Relaxed structures from a DFT study of these cases:
- a 2-atom Cu cluster on Si(100)-(2×1), with one H on each dimer atom
- a single Cu adatom on Si(100)-(2×1), with one H on each dimer atom
- a 3-atom Cu cluster on Si(100)-(2×1), with one H on each dimer atom
- a 4-atom Cu cluster on Si(100)-(2×1), with one H on each dimer atom
- a 5-atom Cu cluster on Si(100)-(2×1), with one H on each dimer atom
- a 6-atom Cu cluster on Si(100)-(2×1), with one H on each dimer atom

They can include metastable forms and reference structures, such as a clean host or a free molecule. Learned potentials proposed many of the starting structures, and made any amorphous part.

A slab (CuH24Si56, net moment 1 μB), relaxed in r2SCAN+rVV10 with the first 32 atoms held:
81
Lattice="10.8715 0 0 0 10.8715 0 0 0 28.8" pbc="T T F"
H 0.804 0.807 2.006
H 6.238 0.805 2
H 1.911 1.913 2.006
H 7.349 1.916 2
H 3.522 3.525 2.006
H 8.956 3.523 2
H 4.629 4.631 2.006
H 10.066 4.633 2
H 0.802 6.241 2
H 6.24 6.243 2.006
H 7.347 7.349 2.006
H 1.913 7.351 2
H 3.52 8.959 2
H 8.958 8.961 2.006
H 4.631 10.069 2
H 10.064 10.067 2.006
Si -0.001 0.001 2.928
Si 5.434 0.001 2.928
Si 2.716 2.719 2.928
Si 8.152 2.719 2.928
Si -0.001 5.437 2.928
Si 5.434 5.437 2.928
Si 2.716 8.155 2.928
Si 8.152 8.155 2.928
Si 4.076 1.36 4.287
Si 9.511 1.36 4.287
Si 1.358 4.078 4.287
Si 6.793 4.078 4.287
Si 4.076 6.796 4.287
Si 9.511 6.796 4.287
Si 1.358 9.514 4.287
Si 6.793 9.514 4.287
Si 8.138 0.016 5.635
Si 5.456 2.699 5.64
Si 10.844 2.745 5.648
Si 8.173 5.416 5.649
Si 2.703 5.451 5.634
Si 0.018 8.134 5.639
Si 5.406 8.184 5.644
Si 2.733 10.857 5.645
Si 1.352 1.366 6.925
Si 4.076 4.076 6.915
Si 6.789 6.8 6.919
Si 9.513 9.513 6.915
Si 6.814 1.366 7.056
Si 9.509 4.08 7.09
Si 1.352 6.775 7.055
Si 4.07 9.518 7.076
Si 10.86 0.003 8.235
Si 2.714 2.729 8.236
Si 5.44 5.428 8.231
Si 8.161 8.149 8.232
Si 5.441 0.041 8.483
Si 8.154 2.711 8.487
Si 0.007 5.436 8.487
Si 2.676 8.149 8.482
Si 9.59 1.286 9.728
Si 3.999 1.445 9.725
Si 1.432 3.999 9.729
Si 6.712 4.139 9.718
Si 4.136 6.68 9.731
Si 9.45 6.878 9.717
Si 6.909 9.453 9.732
Si 1.273 9.59 9.725
Cu 4.475 9.113 9.756
Si 2.232 0.486 10.942
Si 0.512 2.205 10.948
Si 7.675 5.914 10.916
Si 4.925 3.227 10.957
Si 3.206 4.918 10.977
Si 5.963 7.626 10.977
Si 10.362 8.664 10.957
Si 8.671 10.384 10.977
H 2.614 0.105 12.333
H 0.118 2.599 12.336
H 5.323 2.836 12.343
H 8.034 5.554 12.321
H 10.752 8.266 12.342
H 2.821 5.321 12.362
H 5.612 7.977 12.383
H 8.269 10.768 12.362

A slab (CuH24Si56, net moment 1 μB), relaxed in r2SCAN+rVV10 with the first 32 atoms held:
81
Lattice="10.8715 0 0 0 10.8715 0 0 0 28.8" pbc="T T F"
H 0.804 0.807 2.006
H 6.238 0.805 2
H 1.911 1.913 2.006
H 7.349 1.916 2
H 3.522 3.525 2.006
H 8.956 3.523 2
H 4.629 4.631 2.006
H 10.066 4.633 2
H 0.802 6.241 2
H 6.24 6.243 2.006
H 7.347 7.349 2.006
H 1.913 7.351 2
H 3.52 8.959 2
H 8.958 8.961 2.006
H 4.631 10.069 2
H 10.064 10.067 2.006
Si -0.001 0.001 2.928
Si 5.434 0.001 2.928
Si 2.716 2.719 2.928
Si 8.152 2.719 2.928
Si -0.001 5.437 2.928
Si 5.434 5.437 2.928
Si 2.716 8.155 2.928
Si 8.152 8.155 2.928
Si 4.076 1.36 4.287
Si 9.511 1.36 4.287
Si 1.358 4.078 4.287
Si 6.793 4.078 4.287
Si 4.076 6.796 4.287
Si 9.511 6.796 4.287
Si 1.358 9.514 4.287
Si 6.793 9.514 4.287
Si 8.138 0.014 5.633
Si 5.455 2.696 5.638
Si 10.841 2.749 5.643
Si 8.168 5.421 5.645
Si 2.704 5.451 5.633
Si 0.021 8.134 5.637
Si 5.409 8.181 5.648
Si 2.738 10.852 5.649
Si 1.352 1.366 6.923
Si 4.078 4.076 6.917
Si 6.788 6.801 6.929
Si 9.513 9.511 6.917
Si 6.783 1.334 7.059
Si 9.506 4.084 7.081
Si 1.383 6.806 7.059
Si 4.073 9.516 7.093
Si 2.728 2.713 8.233
Si 5.423 5.438 8.238
Si 8.151 8.166 8.238
Si 0.004 10.861 8.233
Si 8.108 2.711 8.484
Si 0.007 5.481 8.484
Si 2.721 8.148 8.489
Si 5.441 10.868 8.489
Si 9.569 1.233 9.739
Si 4.015 1.442 9.723
Cu 9.944 3.646 9.694
Si 1.484 4.02 9.738
Si 6.702 4.153 9.733
Si 4.155 6.72 9.737
Si 9.437 6.887 9.733
Si 6.869 9.434 9.737
Si 1.276 9.574 9.723
Si 2.236 0.481 10.919
Si 7.662 5.927 10.942
Si 0.531 2.187 10.98
Si 4.925 3.225 10.966
Si 3.242 4.947 10.986
Si 5.949 7.64 10.953
Si 10.364 8.664 10.966
Si 8.643 10.347 10.986
H 2.586 0.132 12.329
H 8.041 5.549 12.336
H 5.565 8.024 12.345
H 0.18 2.537 12.388
H 5.32 2.829 12.351
H 2.835 5.327 12.372
H 10.76 8.269 12.351
H 8.263 10.754 12.372

A slab (CuH24Si56), relaxed in PBEsol with the first 32 atoms held:
81
Lattice="10.8715 0 0 0 10.8715 0 0 0 28.8" pbc="T T F"
H 0.804 0.807 2.006
H 6.238 0.805 2
H 1.911 1.913 2.006
H 7.349 1.916 2
H 3.522 3.525 2.006
H 8.956 3.523 2
H 4.629 4.631 2.006
H 10.066 4.633 2
H 0.802 6.241 2
H 6.24 6.243 2.006
H 7.347 7.349 2.006
H 1.913 7.351 2
H 3.52 8.959 2
H 8.958 8.961 2.006
H 4.631 10.069 2
H 10.064 10.067 2.006
Si -0.001 0.001 2.928
Si 5.434 0.001 2.928
Si 2.716 2.719 2.928
Si 8.152 2.719 2.928
Si -0.001 5.437 2.928
Si 5.434 5.437 2.928
Si 2.716 8.155 2.928
Si 8.152 8.155 2.928
Si 4.076 1.36 4.287
Si 9.511 1.36 4.287
Si 1.358 4.078 4.287
Si 6.793 4.078 4.287
Si 4.076 6.796 4.287
Si 9.511 6.796 4.287
Si 1.358 9.514 4.287
Si 6.793 9.514 4.287
Si 8.138 0.011 5.624
Si 5.452 2.696 5.629
Si 10.844 2.746 5.637
Si 8.161 5.428 5.641
Si 2.707 5.451 5.624
Si 0.022 8.137 5.628
Si 5.406 8.184 5.643
Si 2.736 10.854 5.646
Si 1.349 1.369 6.919
Si 4.081 4.077 6.907
Si 6.785 6.805 6.924
Si 9.512 9.508 6.907
Si 6.76 1.311 7.04
Si 1.407 6.829 7.039
Si 9.506 4.083 7.067
Si 4.072 9.517 7.083
Si 2.731 2.719 8.208
Si 5.424 5.436 8.216
Si 8.153 8.165 8.216
Si 10.87 10.858 8.208
Si 8.081 2.69 8.442
Si 0.028 5.508 8.442
Si 2.73 8.158 8.478
Si 5.432 10.859 8.478
Cu 10.039 3.551 9.477
Si 9.55 1.206 9.714
Si 4.014 1.449 9.7
Si 1.512 4.04 9.714
Si 6.696 4.147 9.705
Si 4.164 6.72 9.715
Si 9.442 6.893 9.705
Si 6.87 9.425 9.715
Si 1.268 9.575 9.7
Si 2.218 0.5 10.866
Si 0.527 2.191 10.927
Si 4.925 3.226 10.935
Si 7.664 5.925 10.898
Si 5.965 7.624 10.913
Si 10.363 8.665 10.935
Si 3.268 4.951 10.962
Si 8.638 10.322 10.962
H 2.535 0.182 12.304
H 0.154 2.564 12.336
H 5.321 2.827 12.331
H 8.047 5.543 12.303
H 5.595 7.994 12.325
H 10.762 8.268 12.331
H 2.854 5.326 12.359
H 8.263 10.735 12.359

A slab (CuH24Si56, net moment 1 μB), relaxed in rev-vdW-DF2 with the first 32 atoms held:
81
Lattice="10.8715 0 0 0 10.8715 0 0 0 28.8" pbc="T T F"
H 0.804 0.807 2.006
H 6.238 0.805 2
H 1.911 1.913 2.006
H 7.349 1.916 2
H 3.522 3.525 2.006
H 8.956 3.523 2
H 4.629 4.631 2.006
H 10.066 4.633 2
H 0.802 6.241 2
H 6.24 6.243 2.006
H 7.347 7.349 2.006
H 1.913 7.351 2
H 3.52 8.959 2
H 8.958 8.961 2.006
H 4.631 10.069 2
H 10.064 10.067 2.006
Si -0.001 0.001 2.928
Si 5.434 0.001 2.928
Si 2.716 2.719 2.928
Si 8.152 2.719 2.928
Si -0.001 5.437 2.928
Si 5.434 5.437 2.928
Si 2.716 8.155 2.928
Si 8.152 8.155 2.928
Si 4.076 1.36 4.287
Si 9.511 1.36 4.287
Si 1.358 4.078 4.287
Si 6.793 4.078 4.287
Si 4.076 6.796 4.287
Si 9.511 6.796 4.287
Si 1.358 9.514 4.287
Si 6.793 9.514 4.287
Si 8.136 0.014 5.645
Si 5.451 2.698 5.649
Si 2.704 5.453 5.645
Si 0.02 8.138 5.649
Si 10.842 2.747 5.653
Si 8.171 5.418 5.651
Si 5.41 8.179 5.658
Si 2.739 10.851 5.658
Si 1.353 1.365 6.941
Si 4.074 4.076 6.945
Si 6.792 6.798 6.944
Si 9.514 9.515 6.945
Si 6.782 1.337 7.077
Si 9.508 4.082 7.1
Si 1.38 6.808 7.076
Si 4.075 9.514 7.11
Si 0.006 0 8.27
Si 2.717 2.712 8.27
Si 5.431 5.436 8.269
Si 8.154 8.158 8.269
Si 8.127 2.707 8.504
Si 0.011 5.462 8.504
Si 2.722 8.147 8.511
Si 5.442 10.867 8.511
Si 9.576 1.257 9.785
Si 4.014 1.436 9.761
Si 1.461 4.013 9.785
Si 6.715 4.145 9.77
Si 4.157 6.719 9.771
Si 9.445 6.874 9.77
Si 6.87 9.432 9.771
Si 1.281 9.575 9.761
Cu 9.816 3.773 9.94
Si 2.249 0.469 10.981
Si 0.532 2.186 11.039
Si 4.931 3.22 11.007
Si 3.238 4.943 11.022
Si 7.668 5.921 10.995
Si 5.945 7.644 11
Si 10.37 8.659 11.007
Si 8.646 10.351 11.022
H 2.621 0.097 12.391
H 5.328 2.82 12.402
H 2.837 5.332 12.418
H 8.041 5.548 12.403
H 5.553 8.037 12.398
H 10.77 8.261 12.401
H 8.258 10.752 12.418
H 0.187 2.531 12.461

A slab (Cu2H24Si56), relaxed in r2SCAN+rVV10 with the first 32 atoms held:
82
Lattice="10.8715 0 0 0 10.8715 0 0 0 28.8" pbc="T T F"
H 0.804 0.807 2.006
H 6.238 0.805 2
H 1.911 1.913 2.006
H 7.349 1.916 2
H 3.522 3.525 2.006
H 8.956 3.523 2
H 4.629 4.631 2.006
H 10.066 4.633 2
H 0.802 6.241 2
H 6.24 6.243 2.006
H 7.347 7.349 2.006
H 1.913 7.351 2
H 3.52 8.959 2
H 8.958 8.961 2.006
H 4.631 10.069 2
H 10.064 10.067 2.006
Si -0.001 0.001 2.928
Si 5.434 0.001 2.928
Si 2.716 2.719 2.928
Si 8.152 2.719 2.928
Si -0.001 5.437 2.928
Si 5.434 5.437 2.928
Si 2.716 8.155 2.928
Si 8.152 8.155 2.928
Si 4.076 1.36 4.287
Si 9.511 1.36 4.287
Si 1.358 4.078 4.287
Si 6.793 4.078 4.287
Si 4.076 6.796 4.287
Si 9.511 6.796 4.287
Si 1.358 9.514 4.287
Si 6.793 9.514 4.287
Si 8.13 0.022 5.647
Si 5.455 2.699 5.647
Si 10.85 2.739 5.646
Si 8.175 5.415 5.647
Si 2.696 5.456 5.642
Si 0.014 8.137 5.638
Si 5.42 8.173 5.638
Si 2.737 10.854 5.642
Si 1.354 1.355 6.929
Si 4.079 4.083 6.929
Si 6.79 6.792 6.928
Si 9.515 9.518 6.928
Si 6.79 1.359 7.085
Si 9.515 4.079 7.085
Si 1.351 6.799 7.061
Si 4.082 9.51 7.062
Si 2.716 2.719 8.237
Si 8.152 8.155 8.241
Si 5.426 5.449 8.259
Si 0.007 10.861 8.259
Si 2.716 8.155 8.44
Si 8.152 2.719 8.48
Si 0.011 5.441 8.479
Si 5.422 10.869 8.479
Si 9.589 1.294 9.721
Si 3.996 1.431 9.728
Si 1.437 4.007 9.728
Si 6.715 4.144 9.721
Si 4.092 6.735 9.75
Si 9.432 6.854 9.727
Si 6.873 9.455 9.727
Si 1.342 9.574 9.75
Si 0.497 2.231 10.942
Si 4.936 3.207 10.942
Si 5.985 7.63 10.907
Si 10.32 8.679 10.907
Si 2.203 0.535 10.967
Si 3.23 4.903 10.967
Si 7.661 5.911 10.957
Si 8.644 10.399 10.957
Cu 3.815 7.846 11.84
Cu 1.619 8.464 11.84
H 0.11 2.613 12.333
H 5.323 2.825 12.333
H 2.563 0.212 12.38
H 2.87 5.226 12.38
H 8.03 5.553 12.358
H 5.491 8.011 12.351
H 10.814 8.298 12.351
H 8.275 10.756 12.358

A slab (Cu2H24Si56), relaxed in r2SCAN+rVV10 with the first 32 atoms held:
82
Lattice="10.8715 0 0 0 10.8715 0 0 0 28.8" pbc="T T F"
H 0.804 0.807 2.006
H 6.238 0.805 2
H 1.911 1.913 2.006
H 7.349 1.916 2
H 3.522 3.525 2.006
H 8.956 3.523 2
H 4.629 4.631 2.006
H 10.066 4.633 2
H 0.802 6.241 2
H 6.24 6.243 2.006
H 7.347 7.349 2.006
H 1.913 7.351 2
H 3.52 8.959 2
H 8.958 8.961 2.006
H 4.631 10.069 2
H 10.064 10.067 2.006
Si -0.001 0.001 2.928
Si 5.434 0.001 2.928
Si 2.716 2.719 2.928
Si 8.152 2.719 2.928
Si -0.001 5.437 2.928
Si 5.434 5.437 2.928
Si 2.716 8.155 2.928
Si 8.152 8.155 2.928
Si 4.076 1.36 4.287
Si 9.511 1.36 4.287
Si 1.358 4.078 4.287
Si 6.793 4.078 4.287
Si 4.076 6.796 4.287
Si 9.511 6.796 4.287
Si 1.358 9.514 4.287
Si 6.793 9.514 4.287
Si 8.129 0.025 5.648
Si 5.458 2.696 5.648
Si 10.852 2.739 5.64
Si 8.172 5.419 5.641
Si 2.694 5.459 5.643
Si 0.021 8.133 5.643
Si 5.415 8.173 5.641
Si 2.735 10.853 5.641
Si 1.358 1.36 6.926
Si 4.074 4.079 6.924
Si 6.794 6.796 6.927
Si 9.513 9.512 6.924
Si 6.793 1.36 7.093
Si 9.504 4.071 7.067
Si 1.358 6.796 7.079
Si 4.083 9.521 7.067
Si 10.853 0.016 8.242
Si 2.734 2.705 8.242
Si 5.449 5.42 8.242
Si 8.139 8.172 8.242
Si 8.164 2.731 8.477
Si 10.862 5.429 8.459
Si 2.725 8.163 8.459
Si 5.423 10.861 8.478
Si 9.572 1.296 9.73
Si 4.014 1.424 9.73
Si 6.729 4.139 9.73
Si 6.857 9.452 9.73
Si 1.462 3.969 9.765
Si 4.184 6.691 9.765
Si 9.403 6.9 9.766
Si 1.253 9.622 9.765
Cu 0.547 5.985 10.678
Cu 2.167 7.606 10.677
Si 2.221 0.523 10.967
Si 0.494 2.197 10.967
Si 4.979 3.174 10.958
Si 3.256 4.897 11.006
Si 7.63 5.932 10.967
Si 5.956 7.659 10.967
Si 10.331 8.695 11.006
Si 8.607 10.418 10.958
H 5.423 2.73 12.315
H 8.164 10.863 12.315
H 2.602 0.13 12.356
H 0.113 2.59 12.357
H 2.998 5.156 12.45
H 8.023 5.551 12.357
H 5.563 8.04 12.357
H 10.59 8.437 12.45

A slab (Cu2H24Si56), relaxed in r2SCAN+rVV10 with the first 32 atoms held:
82
Lattice="10.8715 0 0 0 10.8715 0 0 0 28.8" pbc="T T F"
H 0.804 0.807 2.006
H 6.238 0.805 2
H 1.911 1.913 2.006
H 7.349 1.916 2
H 3.522 3.525 2.006
H 8.956 3.523 2
H 4.629 4.631 2.006
H 10.066 4.633 2
H 0.802 6.241 2
H 6.24 6.243 2.006
H 7.347 7.349 2.006
H 1.913 7.351 2
H 3.52 8.959 2
H 8.958 8.961 2.006
H 4.631 10.069 2
H 10.064 10.067 2.006
Si -0.001 0.001 2.928
Si 5.434 0.001 2.928
Si 2.716 2.719 2.928
Si 8.152 2.719 2.928
Si -0.001 5.437 2.928
Si 5.434 5.437 2.928
Si 2.716 8.155 2.928
Si 8.152 8.155 2.928
Si 4.076 1.36 4.287
Si 9.511 1.36 4.287
Si 1.358 4.078 4.287
Si 6.793 4.078 4.287
Si 4.076 6.796 4.287
Si 9.511 6.796 4.287
Si 1.358 9.514 4.287
Si 6.793 9.514 4.287
Si 8.131 0.031 5.639
Si 5.45 2.707 5.637
Si 2.695 5.453 5.632
Si 0.01 8.141 5.622
Si 5.415 8.174 5.647
Si 2.743 10.848 5.648
Si 10.855 2.733 5.661
Si 8.181 5.406 5.658
Si 1.368 1.351 6.94
Si 4.061 4.07 6.919
Si 6.793 6.79 6.927
Si 9.508 9.514 6.907
Si 1.341 6.797 7.031
Si 6.793 1.378 7.066
Si 9.518 4.074 7.115
Si 4.078 9.508 7.089
Si 5.41 5.438 8.229
Si 8.143 8.174 8.227
Si 0.012 10.835 8.237
Si 2.717 2.718 8.263
Si 2.694 8.119 8.446
Si 5.453 0.018 8.466
Si 8.162 2.671 8.538
Si 0.043 5.448 8.508
Si 9.6 1.216 9.748
Si 4.022 1.421 9.721
Si 4.104 6.701 9.702
Si 9.418 6.917 9.739
Si 1.287 9.53 9.713
Si 6.861 9.453 9.71
Si 1.405 3.981 9.781
Si 6.644 4.163 9.757
Cu 8.989 4.565 9.78
Si 0.608 2.028 10.917
Si 5.852 7.702 10.9
Si 2.32 0.362 10.951
Si 4.903 3.198 10.995
Si 3.212 4.915 10.966
Si 7.564 6.022 11.009
Si 10.382 8.642 10.986
Si 8.657 10.322 10.971
Cu 10.372 3.914 11.485
H 5.466 8.098 12.289
H 2.728 10.829 12.329
H 0.2 2.522 12.356
H 5.305 2.821 12.382
H 2.853 5.321 12.359
H 7.866 5.736 12.439
H 10.772 8.236 12.369
H 8.276 10.72 12.359

A slab (Cu2H24Si56), relaxed in r2SCAN+rVV10 with the first 32 atoms held:
82
Lattice="10.8715 0 0 0 10.8715 0 0 0 28.8" pbc="T T F"
H 0.804 0.807 2.006
H 6.238 0.805 2
H 1.911 1.913 2.006
H 7.349 1.916 2
H 3.522 3.525 2.006
H 8.956 3.523 2
H 4.629 4.631 2.006
H 10.066 4.633 2
H 0.802 6.241 2
H 6.24 6.243 2.006
H 7.347 7.349 2.006
H 1.913 7.351 2
H 3.52 8.959 2
H 8.958 8.961 2.006
H 4.631 10.069 2
H 10.064 10.067 2.006
Si -0.001 0.001 2.928
Si 5.434 0.001 2.928
Si 2.716 2.719 2.928
Si 8.152 2.719 2.928
Si -0.001 5.437 2.928
Si 5.434 5.437 2.928
Si 2.716 8.155 2.928
Si 8.152 8.155 2.928
Si 4.076 1.36 4.287
Si 9.511 1.36 4.287
Si 1.358 4.078 4.287
Si 6.793 4.078 4.287
Si 4.076 6.796 4.287
Si 9.511 6.796 4.287
Si 1.358 9.514 4.287
Si 6.793 9.514 4.287
Si 10.854 2.732 5.629
Si 8.171 5.411 5.635
Si 2.69 5.463 5.648
Si 0.018 8.135 5.647
Si 5.422 8.172 5.63
Si 2.743 10.854 5.635
Si 8.123 0.03 5.658
Si 5.449 2.704 5.662
Si 1.363 1.362 6.909
Si 4.065 4.089 6.938
Si 6.792 6.791 6.909
Si 9.509 9.516 6.927
Si 6.79 1.363 7.116
Si 9.512 4.062 7.052
Si 1.353 6.8 7.09
Si 4.091 9.512 7.053
Si 2.692 2.728 8.244
Si 5.426 5.461 8.243
Si 8.158 8.13 8.227
Si 0.024 10.866 8.227
Si 5.386 -0.001 8.526
Si 8.154 2.766 8.526
Si 10.845 5.418 8.461
Si 2.734 8.179 8.462
Cu 7.298 0.854 9.745
Si 9.65 1.271 9.742
Si 1.395 4.011 9.72
Si 4.142 6.756 9.719
Si 9.429 6.84 9.71
Si 6.881 9.373 9.744
Si 1.311 9.594 9.71
Si 3.971 1.455 9.754
Si 6.697 4.18 9.753
Si 4.807 3.346 10.903
Si 10.425 8.597 10.901
Si 2.194 0.516 10.968
Si 0.508 2.234 10.99
Si 3.112 5.039 10.951
Si 7.636 5.956 10.968
Si 5.918 7.643 10.991
Si 8.728 10.297 11.004
Cu 6.327 1.827 11.567
H 2.711 5.441 12.331
H 10.814 8.211 12.292
H 2.581 0.125 12.357
H 0.1 2.617 12.374
H 5.242 2.918 12.369
H 8.028 5.571 12.357
H 5.535 8.048 12.375
H 8.437 10.591 12.436

A slab (Cu2H24Si56), relaxed in PBEsol with the first 32 atoms held:
82
Lattice="10.8715 0 0 0 10.8715 0 0 0 28.8" pbc="T T F"
H 0.804 0.807 2.006
H 6.238 0.805 2
H 1.911 1.913 2.006
H 7.349 1.916 2
H 3.522 3.525 2.006
H 8.956 3.523 2
H 4.629 4.631 2.006
H 10.066 4.633 2
H 0.802 6.241 2
H 6.24 6.243 2.006
H 7.347 7.349 2.006
H 1.913 7.351 2
H 3.52 8.959 2
H 8.958 8.961 2.006
H 4.631 10.069 2
H 10.064 10.067 2.006
Si -0.001 0.001 2.928
Si 5.434 0.001 2.928
Si 2.716 2.719 2.928
Si 8.152 2.719 2.928
Si -0.001 5.437 2.928
Si 5.434 5.437 2.928
Si 2.716 8.155 2.928
Si 8.152 8.155 2.928
Si 4.076 1.36 4.287
Si 9.511 1.36 4.287
Si 1.358 4.078 4.287
Si 6.793 4.078 4.287
Si 4.076 6.796 4.287
Si 9.511 6.796 4.287
Si 1.358 9.514 4.287
Si 6.793 9.514 4.287
Si 8.128 0.024 5.644
Si 5.456 2.697 5.643
Si 10.848 2.741 5.643
Si 8.177 5.414 5.644
Si 2.697 5.454 5.638
Si 0.013 8.136 5.634
Si 5.421 8.174 5.634
Si 2.737 10.856 5.638
Si 1.353 1.357 6.923
Si 4.08 4.081 6.923
Si 6.791 6.792 6.921
Si 9.513 9.517 6.921
Si 6.791 1.36 7.081
Si 9.513 4.078 7.08
Si 1.347 6.794 7.051
Si 4.086 9.515 7.051
Si 2.716 2.719 8.233
Si 5.428 5.448 8.248
Si 8.152 8.155 8.236
Si 0.005 10.862 8.248
Si 2.716 8.155 8.414
Si 5.423 0.002 8.471
Si 8.152 2.719 8.475
Si 0.011 5.436 8.471
Si 9.594 1.295 9.711
Si 3.995 1.432 9.72
Si 1.438 4.006 9.72
Si 6.711 4.143 9.711
Si 4.089 6.738 9.716
Si 9.429 6.849 9.715
Si 6.876 9.461 9.715
Si 1.344 9.572 9.716
Si 2.203 0.519 10.946
Si 0.511 2.218 10.927
Si 4.923 3.22 10.927
Si 3.23 4.919 10.946
Si 7.649 5.917 10.939
Si 5.98 7.631 10.876
Si 10.325 8.679 10.876
Si 8.656 10.393 10.939
Cu 3.813 7.834 11.797
Cu 1.621 8.476 11.797
H 0.126 2.595 12.332
H 5.307 2.844 12.333
H 5.463 8.007 12.335
H 10.841 8.303 12.335
H 2.559 0.167 12.369
H 2.874 5.271 12.369
H 8.012 5.57 12.357
H 8.293 10.74 12.357

A slab (Cu2H24Si56), relaxed in rev-vdW-DF2 with the first 32 atoms held:
82
Lattice="10.8715 0 0 0 10.8715 0 0 0 28.8" pbc="T T F"
H 0.804 0.807 2.006
H 6.238 0.805 2
H 1.911 1.913 2.006
H 7.349 1.916 2
H 3.522 3.525 2.006
H 8.956 3.523 2
H 4.629 4.631 2.006
H 10.066 4.633 2
H 0.802 6.241 2
H 6.24 6.243 2.006
H 7.347 7.349 2.006
H 1.913 7.351 2
H 3.52 8.959 2
H 8.958 8.961 2.006
H 4.631 10.069 2
H 10.064 10.067 2.006
Si -0.001 0.001 2.928
Si 5.434 0.001 2.928
Si 2.716 2.719 2.928
Si 8.152 2.719 2.928
Si -0.001 5.437 2.928
Si 5.434 5.437 2.928
Si 2.716 8.155 2.928
Si 8.152 8.155 2.928
Si 4.076 1.36 4.287
Si 9.511 1.36 4.287
Si 1.358 4.078 4.287
Si 6.793 4.078 4.287
Si 4.076 6.796 4.287
Si 9.511 6.796 4.287
Si 1.358 9.514 4.287
Si 6.793 9.514 4.287
Si 0.015 8.136 5.649
Si 5.418 8.173 5.649
Si 8.131 0.021 5.657
Si 5.454 2.7 5.656
Si 10.851 2.738 5.655
Si 8.173 5.417 5.657
Si 2.697 5.456 5.652
Si 2.736 10.854 5.652
Si 1.354 1.353 6.949
Si 4.079 4.085 6.949
Si 6.786 6.792 6.949
Si 9.519 9.518 6.948
Si 6.789 1.357 7.098
Si 9.516 4.081 7.098
Si 1.357 6.803 7.081
Si 4.076 9.507 7.081
Si 2.717 2.719 8.263
Si 5.42 5.454 8.291
Si 8.152 8.155 8.265
Si 0.013 10.856 8.291
Si 8.152 2.719 8.497
Si 0.017 5.441 8.499
Si 2.717 8.155 8.482
Si 5.417 10.868 8.5
Si 9.591 1.3 9.75
Si 3.993 1.428 9.761
Si 1.44 4.011 9.76
Si 6.714 4.138 9.75
Si 4.098 6.739 9.804
Si 9.434 6.85 9.755
Si 6.871 9.459 9.755
Si 1.335 9.57 9.804
Si 6.005 7.627 10.949
Si 10.3 8.683 10.949
Si 2.2 0.539 11.015
Si 0.492 2.24 10.984
Si 4.941 3.198 10.985
Si 3.233 4.899 11.015
Si 7.674 5.895 10.996
Si 8.631 10.415 10.996
Cu 3.834 7.887 11.929
Cu 1.6 8.423 11.929
H 2.576 0.229 12.436
H 0.096 2.628 12.382
H 5.337 2.81 12.383
H 2.857 5.209 12.436
H 8.049 5.535 12.405
H 5.534 8.012 12.409
H 10.771 8.298 12.409
H 8.256 10.774 12.405

A slab (Cu2H24Si56), relaxed in PBEsol with the first 32 atoms held:
82
Lattice="10.8715 0 0 0 10.8715 0 0 0 28.8" pbc="T T F"
H 0.804 0.807 2.006
H 6.238 0.805 2
H 1.911 1.913 2.006
H 7.349 1.916 2
H 3.522 3.525 2.006
H 8.956 3.523 2
H 4.629 4.631 2.006
H 10.066 4.633 2
H 0.802 6.241 2
H 6.24 6.243 2.006
H 7.347 7.349 2.006
H 1.913 7.351 2
H 3.52 8.959 2
H 8.958 8.961 2.006
H 4.631 10.069 2
H 10.064 10.067 2.006
Si -0.001 0.001 2.928
Si 5.434 0.001 2.928
Si 2.716 2.719 2.928
Si 8.152 2.719 2.928
Si -0.001 5.437 2.928
Si 5.434 5.437 2.928
Si 2.716 8.155 2.928
Si 8.152 8.155 2.928
Si 4.076 1.36 4.287
Si 9.511 1.36 4.287
Si 1.358 4.078 4.287
Si 6.793 4.078 4.287
Si 4.076 6.796 4.287
Si 9.511 6.796 4.287
Si 1.358 9.514 4.287
Si 6.793 9.514 4.287
Si 8.13 0.031 5.633
Si 5.449 2.706 5.632
Si 2.695 5.454 5.626
Si 0.01 8.142 5.618
Si 5.414 8.175 5.644
Si 2.744 10.847 5.647
Si 10.854 2.733 5.66
Si 8.183 5.405 5.653
Si 1.368 1.351 6.936
Si 4.059 4.068 6.912
Si 6.795 6.789 6.92
Si 9.509 9.517 6.899
Si 1.345 6.8 7.022
Si 6.789 1.373 7.056
Si 9.515 4.076 7.112
Si 4.079 9.507 7.086
Si 5.407 5.437 8.217
Si 8.144 8.177 8.216
Si 0.012 10.837 8.233
Si 2.717 2.718 8.259
Si 2.697 8.118 8.441
Si 5.454 0.014 8.46
Si 8.154 2.657 8.526
Si 0.056 5.454 8.498
Si 9.597 1.217 9.741
Si 4.024 1.42 9.71
Si 6.637 4.154 9.736
Cu 8.977 4.576 9.678
Si 4.106 6.697 9.693
Si 9.427 6.923 9.719
Si 6.864 9.45 9.7
Si 1.288 9.528 9.702
Si 1.407 3.982 9.773
Si 2.323 0.36 10.936
Si 0.617 2.019 10.894
Si 5.869 7.684 10.879
Si 4.899 3.197 10.98
Si 3.218 4.909 10.951
Si 7.579 6.009 10.973
Si 10.382 8.647 10.972
Si 8.661 10.314 10.955
Cu 10.337 3.889 11.394
H 0.169 2.552 12.327
H 5.497 8.067 12.288
H 2.724 10.834 12.331
H 5.304 2.825 12.38
H 2.865 5.314 12.358
H 7.904 5.701 12.408
H 10.768 8.238 12.368
H 8.281 10.709 12.357
